Relaxed structures from a DFT study of Ti at the Σ5 (310)[001] symmetric tilt grain boundary in fcc Rh

They can include metastable forms and reference structures, such as a clean host or a free molecule. Learned potentials proposed many of the starting structures, and made any amorphous part.

A bicrystal and its third vector (Rh151Ti), relaxed in r2SCAN:
152
Lattice="7.6012 6.0093 0.0036 -7.6012 6.0093 0.0036 0 0.0141 23.5484" pbc="T T T"
Rh -1.903 2.787 0.58
Rh 1.903 2.787 0.584
Rh -1.907 8.797 0.584
Rh 1.899 8.796 0.584
Rh -0.002 0.887 0.985
Rh -3.803 6.891 0.989
Rh -0.003 6.896 0.985
Rh 3.798 6.895 1.008
Rh -5.701 5.106 1.767
Rh -1.904 5.106 1.767
Rh 1.894 5.105 1.768
Rh 5.703 5.105 1.764
Rh -3.803 3.297 2.263
Rh 0 3.302 2.259
Rh 3.798 3.294 2.271
Rh -0.005 9.311 2.26
Rh -1.891 1.504 2.855
Rh -5.705 7.509 2.86
Rh -1.901 7.509 2.857
Rh 1.886 7.513 2.859
Rh -3.803 5.695 3.486
Rh -0.001 5.689 3.488
Rh 3.799 5.709 3.46
Rh -0.003 11.698 3.488
Rh -1.903 3.891 4.108
Rh 1.9 3.891 4.116
Rh -1.904 9.901 4.116
Rh 1.899 9.9 4.111
Rh -0.012 2.096 4.674
Rh -3.803 8.108 4.698
Rh 0.008 8.105 4.674
Rh 3.799 8.101 4.691
Rh -5.7 6.317 5.27
Rh -1.906 6.317 5.266
Rh 1.899 6.312 5.265
Rh 5.699 6.312 5.265
Rh -3.803 4.486 5.877
Rh -0.002 4.511 5.891
Rh 3.799 4.492 5.89
Rh -0.002 10.521 5.891
Rh -1.898 2.69 6.508
Rh 1.907 2.699 6.517
Rh -1.911 8.708 6.517
Rh 1.894 8.7 6.512
Rh 0.018 0.919 7.082
Rh -3.802 6.927 7.097
Rh -0.022 6.929 7.082
Rh 3.799 6.902 7.086
Rh -5.706 5.123 7.657
Rh -1.899 5.123 7.657
Rh 1.917 5.108 7.659
Rh 5.68 5.108 7.656
Rh -3.803 3.316 8.287
Rh 0.008 3.318 8.285
Rh -0.012 9.327 8.284
Ti 3.799 3.309 8.382
Rh 1.907 1.516 8.921
Rh -1.911 7.525 8.921
Rh 1.901 7.51 8.922
Rh 5.696 7.51 8.922
Rh -3.803 5.726 9.504
Rh 0.02 5.711 9.51
Rh 3.799 5.713 9.487
Rh -0.024 11.72 9.51
Rh -1.895 3.911 9.992
Rh 1.875 3.913 10.01
Rh -1.879 9.923 10.01
Rh 1.892 9.92 9.995
Rh -0.008 2.111 10.788
Rh -3.803 8.121 10.782
Rh 0.004 8.12 10.788
Rh 3.799 8.186 10.826
Rh -5.716 6.219 11.194
Rh -1.89 6.219 11.19
Rh 1.913 6.237 11.193
Rh 5.685 6.237 11.193
Rh 1.902 3.237 12.365
Rh -1.896 3.253 12.357
Rh -1.906 9.247 12.365
Rh 1.892 9.263 12.361
Rh -3.802 5.147 12.762
Rh 0.009 5.146 12.773
Rh 3.799 5.146 12.776
Rh -0.012 11.155 12.773
Rh -5.703 6.934 13.542
Rh -1.902 6.934 13.538
Rh 1.902 6.941 13.542
Rh 5.696 6.941 13.542
Rh -0.002 2.737 14.045
Rh -3.802 8.744 14.05
Rh -0.002 8.746 14.045
Rh 3.799 8.748 14.042
Rh -5.705 4.534 14.627
Rh -1.899 4.534 14.627
Rh 1.9 4.534 14.63
Rh 5.697 4.534 14.626
Rh -0.003 0.34 15.26
Rh -3.803 6.346 15.259
Rh -0.001 6.349 15.26
Rh 3.799 6.351 15.262
Rh -1.903 2.143 15.884
Rh 1.898 2.141 15.887
Rh -1.902 8.15 15.887
Rh 1.899 8.152 15.887
Rh -3.802 3.937 16.461
Rh -0.001 3.937 16.466
Rh 3.799 3.937 16.463
Rh -0.003 9.946 16.466
Rh -5.703 5.726 17.035
Rh -1.902 5.726 17.035
Rh 1.899 5.726 17.039
Rh 5.699 5.726 17.035
Rh -0.002 1.526 17.662
Rh -3.803 7.535 17.661
Rh -0.002 7.536 17.662
Rh 3.799 7.537 17.663
Rh -1.902 3.337 18.283
Rh 1.898 3.337 18.287
Rh -1.902 9.346 18.287
Rh 1.899 9.346 18.286
Rh -3.803 5.126 18.855
Rh -0.002 5.126 18.86
Rh 3.799 5.124 18.857
Rh -0.002 11.135 18.86
Rh -5.703 6.921 19.44
Rh -1.903 6.921 19.437
Rh 1.898 6.92 19.436
Rh 5.699 6.92 19.436
Rh -0.003 2.713 20.064
Rh -3.803 8.724 20.063
Rh -0.001 8.722 20.064
Rh 3.799 8.724 20.063
Rh -5.703 4.53 20.691
Rh -1.903 4.53 20.691
Rh 1.897 4.529 20.695
Rh 5.7 4.529 20.691
Rh -0.002 0.316 21.281
Rh -3.803 6.325 21.28
Rh -0.003 6.325 21.281
Rh 3.799 6.325 21.278
Rh -1.903 2.125 21.776
Rh 1.899 2.124 21.78
Rh -1.904 8.133 21.78
Rh 1.899 8.134 21.78
Rh 3.798 3.917 22.549
Rh -3.803 3.911 22.552
Rh -0.003 3.914 22.559
Rh -0.001 9.923 22.559
Rh -5.703 5.817 22.961
Rh -1.903 5.817 22.961
Rh 1.899 5.819 22.964
Rh 5.698 5.819 22.96
